Relaxed surfaces of NaPF6 (Fm-3m)

Miller indices refer to the conventional cell with roughly a = 7.8 Å. A slab's termination, or an adsorbate's site, needn't be the most stable one. Unless it was free, the lattice is the bulk crystal's, which may come from another functional.

A (100) slab (18 F, 3 Na and 3 P atoms), relaxed in r2SCAN:
24
Lattice="5.4863 0 0 0 5.4863 0 0 0 25.8066" pbc="T T F"
F 0 0 7.398
P 0 0 8.981
F 1.148 1.148 9.003
F 4.339 1.148 9.003
F 1.148 4.339 9.003
F 4.339 4.339 9.003
Na 2.743 2.743 9.075
F 0 0 10.602
F 2.743 2.743 11.291
Na 0 0 12.903
F 1.602 1.602 12.903
F 3.884 1.602 12.903
P 2.743 2.743 12.903
F 1.602 3.884 12.903
F 3.884 3.884 12.903
F 2.743 2.743 14.516
F 0 0 15.204
Na 2.743 2.743 16.731
P 0 0 16.826
F 1.148 1.148 16.803
F 4.339 1.148 16.803
F 1.148 4.339 16.803
F 4.339 4.339 16.803
F 0 0 18.408

A (210) slab (36 F, 6 Na and 6 P atoms), relaxed in r2SCAN with the first 18 atoms held:
48
Lattice="7.7588 0 0 -3.8794 8.6746 0 0 0 26.3816" pbc="T T F"
F 3.879 6.648 11.31
F 0 7.231 11.602
F 3.879 4.483 12.032
Na 0 0 12.323
F 2.266 0 12.323
P 3.879 0 12.323
F 5.493 0 12.323
F 0 4.192 12.615
F 3.879 1.444 13.045
F 0 2.026 13.337
F 0 7.953 13.767
P 0 3.47 14.058
F 1.614 3.47 14.058
Na 3.879 3.47 14.058
F 6.145 3.47 14.058
F 3.879 7.661 14.35
F 0 4.913 14.78
F 3.879 5.496 15.071
F 0 2.253 7.342
F 0 0.218 8.376
P 0 1.732 8.84
F 1.639 1.75 8.868
Na 3.879 1.792 8.949
F 6.12 1.75 8.868
F 3.879 5.899 9.156
F 0 3.279 9.368
F 3.879 3.744 9.885
F 0 1.26 10.398
Na 0 5.136 10.621
F -2.255 5.197 10.6
F 2.255 5.197 10.6
P 3.879 5.212 10.58
F 3.879 0.715 10.873
F 0 2.755 15.508
F -2.255 6.948 15.782
F 2.255 6.948 15.782
P 3.879 6.933 15.802
Na 0 7.009 15.76
F 3.879 2.209 15.984
F 3.879 8.4 16.496
F 3.879 0.191 17.013
F 3.879 6.246 17.226
Na 0 1.678 17.433
F 2.24 1.719 17.514
P 3.879 1.738 17.542
F 5.519 1.719 17.514
F 3.879 3.252 18.006
F 3.879 1.217 19.039

A (320) slab (60 F, 10 Na and 10 P atoms), relaxed in r2SCAN with the first 34 atoms held:
80
Lattice="7.7588 0 0 -3.8794 13.9874 0 0 0 27.1893" pbc="T T F"
F 3.879 9.864 11.172
F 0 9.503 11.714
F 3.879 6.723 11.8
Na 0 0 11.981
F 2.266 0 11.981
P 3.879 0 11.981
F 5.493 0 11.981
F 3.879 4.485 12.248
F 0 7.265 12.161
F 0 4.123 12.79
F 3.879 1.343 12.876
F -1.614 8.608 13.057
P 0 8.608 13.057
F 1.614 8.608 13.057
Na 3.879 8.608 13.057
F 0 1.885 13.237
F 0 13.092 13.324
F 3.879 12.731 13.866
F 0 9.95 13.952
P 0 3.228 14.133
F 1.614 3.228 14.133
Na 3.879 3.228 14.133
F 6.145 3.228 14.133
F 3.879 10.493 14.313
F 0 7.712 14.4
F 3.879 7.351 14.942
F 0 4.571 15.028
F -2.266 11.835 15.209
Na 0 11.835 15.209
F 2.266 11.835 15.209
P 3.879 11.835 15.209
F 3.879 5.113 15.389
F 0 2.333 15.475
F 3.879 1.971 16.018
F 0 2.838 7.311
F 0 0.701 8.113
F 3.879 11.644 8.5
P 0 2.153 8.741
F 1.64 2.169 8.771
F 6.119 2.169 8.771
Na 3.879 2.201 8.854
F 3.879 9.41 8.948
F 0 3.633 9.437
F 3.879 6.248 9.57
P 3.879 10.744 9.802
F -2.236 10.751 9.834
F 2.236 10.751 9.834
Na 0 10.775 9.929
F 3.879 4.02 10.025
F 0 1.513 10.238
F 3.879 0.888 10.63
F 3.879 12.084 10.729
Na 0 5.305 10.927
F 2.254 5.371 10.915
P 3.879 5.389 10.898
F 5.504 5.371 10.915
F 0 12.645 11.079
F 3.879 13.178 16.11
P 3.879 6.446 16.292
Na 0 6.53 16.262
F 2.254 6.465 16.274
F 5.504 6.465 16.274
F 0 13.739 16.46
F 3.879 10.948 16.559
F 0 10.322 16.951
F 3.879 7.816 17.164
Na 0 1.06 17.26
F 2.236 1.084 17.355
P 3.879 1.091 17.387
F 5.523 1.084 17.355
F 3.879 5.587 17.619
F 0 8.203 17.752
F 3.879 2.425 18.241
Na 3.879 9.634 18.336
F -1.64 9.666 18.418
P 0 9.682 18.448
F 1.64 9.666 18.418
F 3.879 0.191 18.689
F 0 11.134 19.077
F 0 8.998 19.878

A (110) slab (24 F, 4 Na and 4 P atoms), relaxed in r2SCAN:
32
Lattice="5.4863 0 0 0 7.7588 0 0 0 25.3319" pbc="T T F"
F 1.603 0 7.345
F 3.883 0 7.345
P 2.743 0 8.44
F 2.743 1.644 8.479
F 2.743 6.115 8.479
Na 2.743 3.879 8.732
F 1.614 0 9.615
F 3.873 0 9.615
F 1.138 3.879 10.241
F 4.348 3.879 10.241
Na 0 0 11.159
F 0 2.269 11.385
P 0 3.879 11.398
F 0 5.49 11.385
F 1.144 3.879 12.526
F 4.342 3.879 12.526
F 1.599 0 12.806
F 3.888 0 12.806
P 2.743 0 13.934
F 2.743 1.61 13.947
F 2.743 6.148 13.947
Na 2.743 3.879 14.173
F 1.605 0 15.091
F 3.881 0 15.091
F 1.129 3.879 15.717
F 4.357 3.879 15.717
Na 0 0 16.6
F 0 2.235 16.853
P 0 3.879 16.892
F 0 5.524 16.853
F 1.14 3.879 17.987
F 4.347 3.879 17.987
